Relaxed structures from a DFT study of an O vacancy near the interface of HfO2/SiO2 on Si(110)

They can include metastable forms and reference structures, such as a clean host or a free molecule. Learned potentials proposed many of the starting structures, and made any amorphous part.

A periodic cell (H4Hf34O129Si122, charge +1, net moment 1 μB), relaxed in r2SCAN:
289
Lattice="10.8885 0 0 0 11.549 0 -0.6497 0.8591 35.8661" pbc="T T T"
Si 2.401 5.855 0.165
Si 2.545 9.868 0.248
Si 6.759 3.961 0.329
Si 8.018 6.001 0.26
Si 1.183 7.912 0.313
Si 6.709 7.975 0.251
Si 7.907 10.035 0.326
Si 6.499 0.374 0.513
Si 8.101 2.05 0.505
Si 2.583 2.137 0.46
Si 1.105 3.943 0.525
Si 1.228 0.229 0.55
Si 3.928 5.963 2.075
Si 5.307 7.908 2.178
Si 3.89 9.802 2.22
Si 5.356 4.068 2.261
Si 9.335 5.978 2.26
Si 10.724 7.915 2.277
Si 9.328 9.852 2.261
Si 5.185 0.207 2.394
Si 10.763 0.171 2.443
Si 9.433 2.099 2.409
Si 3.933 2.18 2.366
Si 10.694 4.055 2.436
Si 2.593 5.985 4.111
Si 6.641 0.185 4.241
Si 6.662 4.071 4.219
Si 8.011 5.995 4.203
Si 1.191 7.891 4.205
Si 6.619 7.892 4.158
Si 2.569 9.794 4.196
Si 7.996 9.807 4.207
Si 1.248 0.186 4.298
Si 7.987 2.118 4.255
Si 2.546 2.157 4.263
Si 1.208 4.088 4.299
Si 5.289 4.062 6.133
Si 3.917 5.978 6.094
Si 9.363 5.987 6.138
Si 5.284 7.89 6.097
Si 3.938 9.812 6.128
Si 9.362 9.81 6.144
Si 5.283 0.198 6.152
Si 10.726 0.192 6.161
Si 3.937 2.135 6.157
Si 9.371 2.128 6.176
Si 10.727 4.067 6.218
Si 10.745 7.893 6.151
Si 1.231 0.192 8.036
Si 7.995 5.983 8.048
Si 6.615 7.888 8.031
Si 6.636 0.203 8.075
Si 2.579 2.13 8.08
Si 8.005 2.129 8.107
Si 1.214 4.048 8.142
Si 6.643 4.051 8.063
Si 2.583 5.963 8.072
Si 1.232 7.902 8.068
Si 2.59 9.821 8.072
Si 7.981 9.808 8.07
Si 9.42 5.994 9.917
Si 10.706 11.727 9.881
Si 3.898 2.137 10.035
Si 9.409 2.119 10.018
Si 5.317 4.027 10.013
Si 3.922 5.93 10.041
Si -0.132 7.916 9.981
Si 5.254 7.883 9.958
Si 3.918 9.825 10.041
Si 9.357 9.815 9.986
Si 5.274 11.753 9.995
Si -0.156 4.069 10.077
Si 6.865 4.021 11.818
Si 8.105 5.995 11.82
Si 6.713 7.871 11.785
Si 1.128 11.731 11.771
Si 2.376 2.168 11.873
Si 1.254 7.867 11.891
Si 6.667 11.769 11.881
Si 8.116 2.053 11.989
Si 2.552 5.936 12.003
Si 2.53 9.842 11.985
Si 8.032 9.824 11.951
Si 1.034 4.068 12.139
Si 5.384 4.088 13.545
Si 5.152 0.424 13.644
Si 3.838 2.332 13.626
Si 5.396 7.991 13.682
Si -0.123 11.704 13.726
Si 4.078 5.998 13.816
Si 9.301 6.003 13.831
Si -0.061 7.8 13.8
Si 9.49 9.688 13.847
Si 4.103 9.902 13.766
Si 9.23 1.896 14.119
Si 10.452 3.989 14.167
O 1.244 11.828 14.707
H 5.851 0.7 14.902
H 8.309 6.217 14.925
O 6.377 8.306 14.969
O 3.301 2.775 15.172
O 5.656 3.95 15.226
O 0.842 7.88 15.215
O 3.522 5.477 15.328
O 8.78 9.326 15.312
O 8.232 1.475 15.404
O 3.858 9.651 15.397
O 0.262 4.211 15.689
Si 4.13 4.033 15.849
Si 7.292 9.203 15.937
O 6.852 10.757 16.133
Si 1.292 11.556 16.283
O 0.422 10.209 16.521
Si 7.598 0.577 16.614
Si 0.906 8.661 16.615
Si 3.46 9.89 16.919
O 2.747 11.35 16.948
O 0.635 1.24 17.042
Si -0.12 4.498 17.215
O 2.4 8.693 17.251
O 9.416 5.383 17.384
O 7.203 8.458 17.363
O 6.485 1.385 17.511
O 4.085 3.921 17.462
O 8.778 11.686 17.649
O -0.081 8.009 17.697
O 1.089 5.23 18.027
O 10.426 3.183 18.102
O 4.551 9.895 18.126
Si 0.487 1.949 18.452
Si 8.627 5.722 18.73
O 7.033 5.851 18.658
Si 6.459 1.772 19.087
O 1.936 2.369 19.164
O 8.966 7.294 19.209
Hf 6.833 7.911 19.173
O 7.214 3.159 19.318
Hf 3.627 3.676 19.307
Si 10.463 7.983 19.251
Hf 9.079 11.111 19.487
O -0.102 0.981 19.638
Si 1.266 5.543 19.628
O 4.925 2.022 19.724
O 4.753 7.879 19.683
Si 4.216 9.462 19.672
O 2.862 5.544 19.867
O 7.677 9.611 19.882
O 7.208 0.596 19.969
O 0.598 6.982 20.003
O 10.348 9.425 19.986
O 8.98 4.927 20.102
O 2.721 9.812 20.128
O 0.618 4.374 20.532
Hf 6.969 4.512 20.747
O 4.919 4.562 20.698
O 5.198 10.092 20.796
O 6.629 6.637 21.021
Hf 1.557 1.381 21.103
Hf 4.446 6.609 21.431
O 9.014 11.286 21.525
Hf 6.882 10.761 21.624
O 3.191 0.547 21.762
Hf 4.612 2.157 21.938
Hf 10.085 4.657 21.945
O 6.471 2.974 22.038
O 3.086 7.973 22.016
O 0.733 11.219 21.977
O 9.514 7.41 22.087
Hf 2.496 9.984 22.14
Hf 9.949 9.402 22.218
O 8.055 4.997 22.542
O 7.777 9.181 22.58
O 5.622 12.059 22.594
O 9.453 2.873 22.717
O 1.034 2.223 22.77
O 3.318 5.594 22.8
Hf 7.697 7.093 22.819
O 0.928 8.789 22.907
O 0.481 5.552 23.032
O 5.576 7.391 23.105
Hf 10.104 0.88 23.233
Hf 1.747 6.988 23.468
O 3.705 2.961 23.571
Hf 7.579 2.922 23.766
O 3.767 10.04 23.755
O 8.211 0.969 23.889
O 9.786 10.489 23.869
O 5.96 4.692 24.434
Hf 3.999 4.904 24.546
Hf 4.878 8.514 24.627
O 6.28 10.153 24.57
Hf 4.96 11.711 24.559
Hf 1.898 2.331 24.725
O 8.322 6.722 24.743
O 6.021 1.911 24.778
O 3.33 7.131 24.818
O 0.192 1.176 24.969
O 3.132 0.833 25.22
O 2.094 4.296 25.272
O 0.687 6.831 25.356
Hf 8.268 10.544 25.4
O 7.941 3.532 25.663
Hf 7.136 5.457 26.028
O 5.853 7.099 25.987
O 9.691 9.21 25.982
Hf 9.789 7.336 26.119
O 8.89 12.034 26.456
O 4.512 9.26 26.589
O 5.25 11.828 26.616
Hf 6.412 2.361 26.741
O 3.88 5.444 26.652
Hf 1.735 5.704 26.828
O 1.58 2.068 26.866
O 7.346 9.852 27.043
Hf -0.101 12.085 27.04
O 4.379 2.597 27.171
O 8.56 6.157 27.331
Hf 3.242 0.822 27.407
O 6.212 4.293 27.412
O 1.737 10.857 27.353
Hf 4.458 7.364 27.469
O 0.128 4.677 27.555
O 2.448 7.573 27.601
Hf 5.72 10.234 27.93
O -0.113 7.411 27.967
Hf 1.109 9.059 28.262
Hf 4.38 4.199 28.435
O -0.512 10.468 28.447
O 6.796 1.638 28.502
O -0.44 1.762 28.477
O 2.441 4.58 28.48
Hf 1.018 3.059 28.703
O 5.359 8.525 28.934
Hf 9.754 5.678 28.989
O 4.891 6.078 29.029
O 4.279 11.461 29
O 2.627 1.854 29.243
O 8.014 11.292 29.626
O 8.237 4.628 29.726
Si 9.486 10.641 29.807
Si 7.295 1.161 29.955
O 0.178 4.355 30.122
O 1.72 8.983 30.067
O 4.678 3.306 30.306
O 9.186 9.161 30.278
Hf 4.092 1.157 30.597
O 8.33 2.194 30.609
O 9.738 6.75 30.642
Hf 5.349 7.225 30.649
O -0.502 11.477 30.846
O 6.016 0.912 30.902
O 7.218 7.539 31.041
Si 8.161 3.741 31.072
Si 8.778 7.913 31.199
O 3.978 8.415 31.354
Si 2.383 8.488 31.485
O 0.416 2.308 31.588
Si 0.046 3.895 31.696
Si 5.182 4.046 31.719
O 4.821 5.596 31.708
O 6.779 3.895 31.882
O 1.797 7.029 31.873
Si -0.239 0.895 32.102
O 9.384 4.078 32.103
O 3.277 11.763 32.101
O 1.105 4.652 32.646
O 9.008 8.371 32.731
O 1.977 9.501 32.663
O 4.408 3.085 32.796
O 9.272 1.124 32.908
Si 2.264 11.021 33.13
O 0.846 11.782 33.078
Si 1.285 6.197 33.157
O -0.189 6.631 33.623
Si 9.585 7.696 34.065
Si 4.348 3.049 34.435
O 2.269 6.416 34.445
Si 8.965 1.158 34.491
O 2.74 10.952 34.686
O 8.144 2.498 34.905
O 2.803 3.064 34.91
O 5.115 4.403 34.92
O 8.418 6.904 34.853
H 5.15 8.808 34.93
O 8.188 11.333 34.886
O 5.032 1.682 34.986
O -0.619 8.841 34.98
O -0.497 1.264 35.204
H -0.492 4.63 35.252

A periodic cell (H4Hf34O129Si122, charge +2), relaxed in r2SCAN:
289
Lattice="10.8885 0 0 0 11.549 0 -0.6497 0.8591 35.8661" pbc="T T T"
Si 2.403 5.852 0.173
Si 8.015 5.999 0.247
Si 6.708 7.975 0.247
Si 6.758 3.955 0.314
Si 1.185 7.907 0.317
Si 2.542 9.864 0.26
Si 7.913 10.029 0.33
Si 6.507 0.364 0.522
Si 8.102 2.048 0.507
Si 2.583 2.132 0.463
Si 1.107 3.94 0.529
Si 1.229 0.227 0.556
Si 3.932 5.966 2.075
Si 5.358 4.07 2.249
Si 5.308 7.911 2.175
Si 3.894 9.804 2.223
Si 9.332 5.979 2.25
Si 10.721 7.915 2.274
Si 9.33 9.852 2.263
Si 5.186 0.209 2.398
Si 10.758 0.174 2.442
Si 9.431 2.103 2.411
Si 3.936 2.183 2.365
Si 10.692 4.058 2.435
Si 2.592 5.992 4.106
Si 6.642 0.192 4.243
Si 6.662 4.078 4.209
Si 8.01 6.001 4.196
Si 1.19 7.897 4.2
Si 6.62 7.898 4.153
Si 2.567 9.801 4.194
Si 7.994 9.813 4.206
Si 1.247 0.194 4.295
Si 7.985 2.126 4.255
Si 2.545 2.165 4.259
Si 1.208 4.095 4.296
Si 5.28 0.209 6.15
Si 5.288 4.074 6.121
Si 3.916 5.99 6.087
Si 9.362 5.999 6.131
Si 5.282 7.902 6.089
Si 10.742 7.905 6.144
Si 3.937 9.823 6.125
Si 9.362 9.822 6.14
Si 10.725 0.204 6.157
Si 3.937 2.147 6.151
Si 9.37 2.14 6.174
Si 10.724 4.079 6.213
Si 1.232 0.209 8.031
Si 6.642 4.067 8.049
Si 7.993 6 8.041
Si 6.614 7.906 8.022
Si 6.633 0.22 8.072
Si 2.577 2.147 8.073
Si 8.002 2.144 8.102
Si 1.213 4.064 8.136
Si 2.579 5.979 8.061
Si 1.231 7.919 8.058
Si 2.587 9.837 8.067
Si 7.978 9.826 8.063
Si 9.424 6.014 9.908
Si 5.251 7.905 9.946
Si -0.179 11.748 9.879
Si 9.406 2.137 10.015
Si 3.895 2.16 10.028
Si 5.313 4.051 9.995
Si 3.918 5.952 10.025
Si -0.135 7.94 9.968
Si 3.913 9.847 10.037
Si 9.358 9.841 9.976
Si 5.266 11.775 9.989
Si -0.16 4.086 10.069
Si 6.87 4.051 11.791
Si 8.117 6.021 11.815
Si 6.726 7.897 11.76
Si 1.124 11.759 11.777
Si 2.375 2.193 11.869
Si 1.248 7.895 11.877
Si 8.028 9.859 11.937
Si 6.651 11.793 11.88
Si 8.102 2.075 11.981
Si 2.541 5.962 11.981
Si 2.526 9.866 11.984
Si 1.029 4.089 12.132
Si 5.388 4.122 13.507
Si 3.843 2.361 13.618
Si 5.412 8.016 13.648
Si 5.14 0.441 13.653
Si -0.135 11.754 13.731
Si 4.081 6.037 13.771
Si 9.307 6.039 13.835
Si -0.068 7.85 13.783
Si 9.483 9.734 13.829
Si 4.101 9.91 13.764
Si 9.196 1.93 14.118
Si 10.443 4.013 14.157
O 1.227 0.365 14.721
H 5.842 0.725 14.91
H 8.315 6.25 14.929
O 6.394 8.318 14.944
O 3.318 2.822 15.174
O 5.676 4.008 15.196
O 0.833 7.991 15.199
O 3.528 5.537 15.299
O 8.787 9.378 15.311
O 8.188 1.511 15.412
O 3.868 9.598 15.397
O 0.265 4.209 15.69
Si 4.149 4.099 15.792
Si 7.296 9.22 15.911
O 6.829 10.762 16.147
Si 1.34 11.635 16.287
Si 7.539 0.606 16.603
Si 0.872 8.756 16.603
O 0.428 10.322 16.568
Si 3.464 9.89 16.904
O 2.812 11.377 16.899
O 0.801 1.349 17.099
Si -0.094 4.518 17.209
O 7.207 8.458 17.339
O 2.356 8.745 17.272
O 4.125 4.016 17.424
O 9.445 5.405 17.393
O 6.394 1.372 17.518
O -0.158 8.098 17.647
O 8.724 11.756 17.662
O 1.131 5.254 18.007
O 10.47 3.228 18.149
O 4.539 9.883 18.136
Si 0.54 2.008 18.507
O 7.032 5.853 18.635
Si 8.628 5.731 18.721
Si 6.387 1.77 19.087
Hf 6.815 7.906 19.128
Hf 3.647 3.764 19.217
O 8.954 7.301 19.216
Si 10.433 8.032 19.205
O 1.96 2.423 19.339
O 7.144 3.159 19.285
Hf 9.032 11.137 19.471
O -0.111 0.981 19.614
Si 1.268 5.62 19.602
O 4.745 7.869 19.684
Si 4.191 9.447 19.672
O 4.845 2.063 19.767
O 7.623 9.635 19.843
O 2.865 5.584 19.858
O 0.627 7.079 19.931
O 7.13 0.607 19.989
O 10.289 9.451 19.98
O 8.949 4.92 20.091
O 2.696 9.789 20.146
O 0.587 4.505 20.534
O 4.908 4.583 20.643
Hf 6.965 4.515 20.717
O 5.146 10.073 20.83
O 6.623 6.625 21.011
Hf 1.445 1.185 21.129
Hf 4.463 6.59 21.428
O 8.992 11.301 21.52
O 3.206 0.613 21.648
Hf 6.878 10.695 21.596
Hf 4.713 2.041 21.987
O 6.485 2.967 22.008
Hf 10.072 4.723 21.956
O 3.075 7.93 22.021
O 0.713 11.077 21.96
O 9.544 7.337 22.105
Hf 9.963 9.37 22.214
Hf 2.521 9.881 22.168
O 8.023 4.989 22.544
O 7.799 9.128 22.507
O 5.658 12.004 22.64
O 9.466 2.917 22.732
O 1.029 2.119 22.754
O 3.346 5.566 22.804
Hf 7.693 7.068 22.823
O 0.933 8.738 22.946
O 0.512 5.486 23.087
O 5.584 7.392 23.105
Hf 10.019 0.886 23.281
O 3.689 2.919 23.482
Hf 1.756 6.935 23.502
Hf 7.575 2.996 23.77
O 3.801 10.03 23.758
O 8.187 1.045 23.931
O 9.718 10.468 23.851
O 5.981 4.681 24.421
Hf 4.015 4.875 24.553
O 6.332 10.099 24.584
Hf 5.015 11.676 24.633
Hf 1.909 2.274 24.736
Hf 4.903 8.485 24.656
O 5.975 1.938 24.755
O 8.325 6.73 24.751
O 3.355 7.099 24.819
O 0.192 1.141 24.976
O 3.175 0.804 25.237
O 2.129 4.236 25.272
O 0.71 6.781 25.374
Hf 8.291 10.454 25.479
O 7.949 3.535 25.675
O 5.853 7.083 26
O 9.779 9.185 25.995
Hf 7.147 5.456 26.054
Hf 9.819 7.301 26.135
O 8.896 11.982 26.473
O 4.537 9.258 26.614
O 5.351 11.814 26.646
Hf 6.422 2.352 26.74
O 3.889 5.421 26.657
O 1.591 2.025 26.874
Hf 1.753 5.653 26.852
O 7.376 9.726 27.086
Hf -0.083 12.05 27.058
O 4.389 2.566 27.18
O 8.577 6.131 27.334
Hf 3.258 0.797 27.444
O 6.206 4.287 27.402
O 1.748 10.834 27.372
Hf 4.458 7.345 27.495
O 0.142 4.636 27.569
O 2.454 7.539 27.61
O -0.1 7.375 27.976
Hf 5.763 10.193 27.985
Hf 1.109 9.033 28.276
O -0.434 1.731 28.482
O 6.806 1.721 28.528
Hf 4.397 4.168 28.454
O 2.457 4.529 28.488
O -0.514 10.433 28.457
Hf 1.019 3.025 28.739
Hf 9.763 5.651 29.014
O 4.885 6.054 29.043
O 5.364 8.495 28.961
O 4.31 11.438 29.009
O 2.633 1.808 29.252
O 7.983 11.295 29.547
O 8.245 4.603 29.736
Si 9.443 10.615 29.793
Si 7.298 1.167 29.954
O 0.19 4.347 30.133
O 1.716 8.954 30.076
O 9.078 9.146 30.248
O 4.679 3.277 30.316
Hf 4.104 1.132 30.628
O 8.347 2.171 30.626
O 9.735 6.757 30.632
Hf 5.337 7.181 30.689
O 10.326 11.447 30.845
O 6.03 0.889 30.906
Si 8.167 3.719 31.087
O 7.205 7.477 31.086
Si 8.757 7.899 31.207
O 3.973 8.391 31.361
O 0.404 2.282 31.549
Si 2.376 8.456 31.5
Si 0.052 3.871 31.709
Si 5.18 4.009 31.738
O 4.801 5.554 31.727
O 6.779 3.872 31.884
O 1.796 6.993 31.87
Si -0.259 0.873 32.09
O 9.39 4.066 32.11
O 3.282 11.718 32.101
O 1.11 4.622 32.659
O 9.028 8.38 32.719
O 1.967 9.469 32.673
O 4.409 3.029 32.794
O 9.27 1.125 32.911
O 0.843 11.759 33.04
Si 2.255 10.993 33.134
Si 1.281 6.174 33.166
O -0.199 6.613 33.603
Si 9.59 7.693 34.059
Si 4.347 3.021 34.443
O 2.264 6.409 34.447
Si 8.973 1.152 34.5
O 2.725 10.944 34.686
O 8.41 6.91 34.834
O 8.156 2.494 34.911
O 2.802 3.05 34.908
O 5.123 4.38 34.898
H 5.151 8.816 34.923
O 8.197 11.327 34.89
O 5.032 1.658 34.992
O -0.602 8.832 34.969
O -0.477 1.253 35.188
H -0.486 4.634 35.251

A periodic cell (H4Hf34O129Si122), relaxed in r2SCAN:
289
Lattice="10.8885 0 0 0 11.549 0 -0.6497 0.8591 35.8661" pbc="T T T"
Si 2.402 5.855 0.154
Si 2.548 9.868 0.236
Si 6.762 3.962 0.336
Si 8.023 5.999 0.263
Si 1.183 7.913 0.308
Si 6.711 7.973 0.251
Si 7.905 10.036 0.323
Si 1.229 0.227 0.545
Si 6.497 0.377 0.506
Si 8.103 2.048 0.501
Si 2.585 2.136 0.455
Si 1.107 3.943 0.521
Si 3.927 5.96 2.072
Si 5.307 7.905 2.177
Si 3.888 9.799 2.215
Si 5.357 4.066 2.265
Si 9.339 5.976 2.263
Si 10.728 7.912 2.277
Si 9.33 9.848 2.258
Si 5.185 0.203 2.39
Si 10.767 0.166 2.441
Si 9.437 2.095 2.405
Si 3.933 2.177 2.364
Si 10.698 4.051 2.434
Si 2.595 5.98 4.111
Si 6.642 0.179 4.237
Si 6.663 4.066 4.223
Si 8.013 5.99 4.204
Si 1.192 7.886 4.207
Si 6.619 7.886 4.158
Si 2.572 9.789 4.194
Si 7.998 9.801 4.205
Si 1.249 0.179 4.298
Si 7.989 2.113 4.252
Si 2.548 2.151 4.261
Si 1.209 4.082 4.299
Si 5.285 0.19 6.149
Si 5.291 4.054 6.136
Si 3.917 5.97 6.096
Si 9.363 5.98 6.139
Si 5.285 7.882 6.098
Si 3.939 9.804 6.127
Si 9.363 9.801 6.144
Si 10.727 0.184 6.16
Si 3.938 2.127 6.155
Si 9.371 2.121 6.175
Si 10.728 4.059 6.217
Si 10.747 7.885 6.154
Si 7.996 5.973 8.049
Si 6.614 7.878 8.035
Si 1.23 11.73 8.035
Si 6.637 0.193 8.073
Si 2.579 2.119 8.078
Si 8.007 2.12 8.107
Si 1.215 4.039 8.143
Si 6.643 4.041 8.068
Si 2.586 5.952 8.077
Si 1.233 7.891 8.072
Si 2.591 9.811 8.072
Si 7.982 9.796 8.07
Si 9.419 5.982 9.919
Si 10.703 11.713 9.878
Si 3.898 2.125 10.031
Si 9.411 2.109 10.018
Si 5.318 4.014 10.02
Si 3.922 5.917 10.049
Si -0.129 7.902 9.987
Si 5.254 7.871 9.963
Si 3.919 9.813 10.041
Si 9.356 9.799 9.989
Si 5.277 11.741 9.993
Si -0.154 4.059 10.08
Si 6.862 4.004 11.83
Si 8.098 5.982 11.819
Si 6.703 7.856 11.797
Si 1.128 11.713 11.764
Si 2.371 2.152 11.861
Si 1.256 7.851 11.9
Si 6.677 11.756 11.876
Si 8.125 2.042 11.992
Si 2.56 5.922 12.018
Si 2.532 9.828 11.984
Si 8.032 9.805 11.955
Si 1.036 4.057 12.142
Si 5.158 0.411 13.63
Si 3.832 2.31 13.613
Si 5.38 4.061 13.559
Si 5.388 7.973 13.703
Si -0.116 11.684 13.721
Si 4.079 5.968 13.847
Si 9.295 5.99 13.827
Si -0.062 7.782 13.813
Si 4.106 9.894 13.766
Si 9.489 9.672 13.855
Si 9.248 1.882 14.121
Si 10.454 3.984 14.172
O 1.253 11.793 14.691
H 5.858 0.69 14.886
H 8.298 6.202 14.916
O 6.374 8.307 14.975
O 3.281 2.739 15.145
O 5.64 3.895 15.229
O 0.839 7.843 15.223
O 3.523 5.426 15.342
O 8.774 9.308 15.309
O 8.254 1.457 15.395
O 3.86 9.674 15.394
O 0.256 4.232 15.683
Si 4.116 3.969 15.882
Si 7.288 9.204 15.953
O 6.86 10.765 16.117
Si 1.275 11.535 16.276
O 0.421 10.175 16.495
Si 7.633 0.564 16.622
Si 0.917 8.634 16.624
Si 3.46 9.897 16.922
O 0.58 1.214 17
O 2.725 11.345 16.951
Si -0.138 4.503 17.217
O 2.418 8.681 17.235
O 9.398 5.392 17.375
O 7.195 8.47 17.375
O 6.552 1.402 17.513
O 4.062 3.824 17.471
O 8.816 11.637 17.628
O -0.045 7.988 17.722
O 1.062 5.23 18.034
O 10.391 3.169 18.057
O 4.556 9.909 18.114
Si 0.473 1.946 18.412
Si 8.627 5.736 18.736
O 7.036 5.877 18.665
Si 6.522 1.796 19.094
O 1.919 2.387 19.06
O 8.976 7.309 19.204
Hf 6.849 7.936 19.207
O 7.278 3.184 19.324
Si 10.482 7.97 19.278
Hf 3.628 3.63 19.388
Hf 9.137 11.116 19.488
O -0.088 0.999 19.623
Si 1.267 5.508 19.638
O 5.004 2.019 19.721
O 4.755 7.897 19.68
Si 4.241 9.487 19.672
O 2.858 5.532 19.876
O 7.739 9.614 19.891
O 7.288 0.615 19.955
O 0.586 6.939 20.033
O 10.402 9.422 19.993
O 9.002 4.952 20.106
O 2.755 9.863 20.135
O 0.628 4.311 20.526
O 4.938 4.596 20.721
O 5.267 10.112 20.748
Hf 6.973 4.519 20.763
O 6.647 6.67 21.023
Hf 1.634 1.548 21.076
Hf 4.441 6.628 21.424
O 9.055 11.294 21.524
Hf 6.918 10.808 21.622
O 3.174 0.57 21.874
Hf 4.549 2.189 21.925
Hf 10.093 4.632 21.939
O 6.47 2.988 22.041
O 3.082 7.992 22.01
O 0.749 11.251 22.014
O 9.511 7.456 22.078
Hf 2.473 10.048 22.14
Hf 9.971 9.431 22.231
O 8.076 5.02 22.537
O 7.783 9.225 22.62
O 5.632 12.049 22.579
O 9.438 2.858 22.701
O 1.024 2.291 22.778
O 3.316 5.612 22.798
Hf 7.71 7.121 22.813
O 0.932 8.803 22.92
O 0.472 5.579 23.006
O 5.578 7.398 23.105
Hf 10.153 0.885 23.196
Hf 1.752 7.007 23.452
O 3.712 2.989 23.619
Hf 7.576 2.879 23.747
O 3.75 10.036 23.763
O 8.216 0.931 23.851
O 9.82 10.51 23.889
O 5.955 4.704 24.437
Hf 3.997 4.911 24.534
Hf 4.936 11.713 24.512
Hf 4.868 8.522 24.612
O 6.255 10.162 24.588
Hf 1.899 2.358 24.705
O 8.323 6.722 24.741
O 6.033 1.892 24.783
O 3.319 7.14 24.83
O 0.195 1.198 24.962
O 3.118 0.845 25.211
O 2.08 4.323 25.271
O 0.677 6.847 25.356
Hf 8.258 10.576 25.355
O 7.935 3.523 25.649
Hf 7.136 5.45 26.006
O 5.858 7.103 25.987
O 9.652 9.217 25.973
Hf 9.776 7.348 26.111
O 8.885 12.057 26.436
O 4.499 9.255 26.584
O 5.21 11.828 26.598
Hf 6.415 2.358 26.731
O 3.882 5.448 26.653
Hf 1.736 5.722 26.809
O 1.58 2.087 26.857
O 7.345 9.909 27.036
Hf -0.112 12.102 27.015
O 4.381 2.6 27.174
O 8.557 6.161 27.329
O 1.729 10.864 27.337
Hf 3.234 0.829 27.378
O 6.22 4.288 27.41
O 0.125 4.699 27.549
Hf 4.462 7.37 27.455
O 2.445 7.583 27.602
Hf 5.705 10.25 27.897
O -0.128 7.436 27.972
Hf 1.111 9.069 28.249
Hf 4.377 4.212 28.415
O -0.512 10.484 28.439
O 6.799 1.594 28.485
O -0.444 1.776 28.462
O 2.438 4.596 28.475
Hf 1.021 3.07 28.674
O 5.359 8.536 28.925
Hf 9.755 5.692 28.971
O 4.9 6.086 29.024
O 4.265 11.467 28.993
O 2.617 1.868 29.241
O 8.236 4.644 29.722
O 8.031 11.289 29.672
Si 9.509 10.653 29.809
Si 7.295 1.157 29.95
O 0.173 4.351 30.115
O 1.726 9 30.061
O 4.676 3.317 30.3
O 9.247 9.171 30.3
Hf 4.084 1.165 30.57
O 8.323 2.205 30.597
O 9.744 6.745 30.649
Hf 5.361 7.246 30.623
O -0.466 11.493 30.841
O 6.01 0.926 30.895
O 7.23 7.572 31.021
Si 8.16 3.751 31.06
Si 8.794 7.92 31.191
O 3.984 8.421 31.353
Si 2.389 8.502 31.471
O 0.425 2.319 31.619
Si 0.044 3.902 31.686
Si 5.185 4.063 31.703
O 4.836 5.615 31.7
O 6.781 3.902 31.88
O 1.796 7.047 31.872
Si -0.227 0.901 32.104
O 9.382 4.081 32.099
O 3.274 11.785 32.098
O 1.1 4.666 32.639
O 9 8.364 32.736
O 1.986 9.511 32.658
O 4.411 3.115 32.797
O 9.274 1.116 32.905
Si 1.289 6.207 33.147
Si 2.27 11.032 33.121
O 0.846 11.785 33.097
O -0.178 6.641 33.639
Si 9.583 7.697 34.065
Si 4.35 3.063 34.428
O 2.275 6.417 34.441
Si 8.962 1.157 34.483
O 2.75 10.953 34.682
O 8.137 2.496 34.9
O 2.806 3.07 34.91
O 5.112 4.413 34.935
O 8.424 6.897 34.861
H 5.152 8.801 34.931
O 8.185 11.332 34.884
O 5.033 1.695 34.983
O -0.631 8.845 34.989
O -0.51 1.27 35.213
H -0.493 4.626 35.252
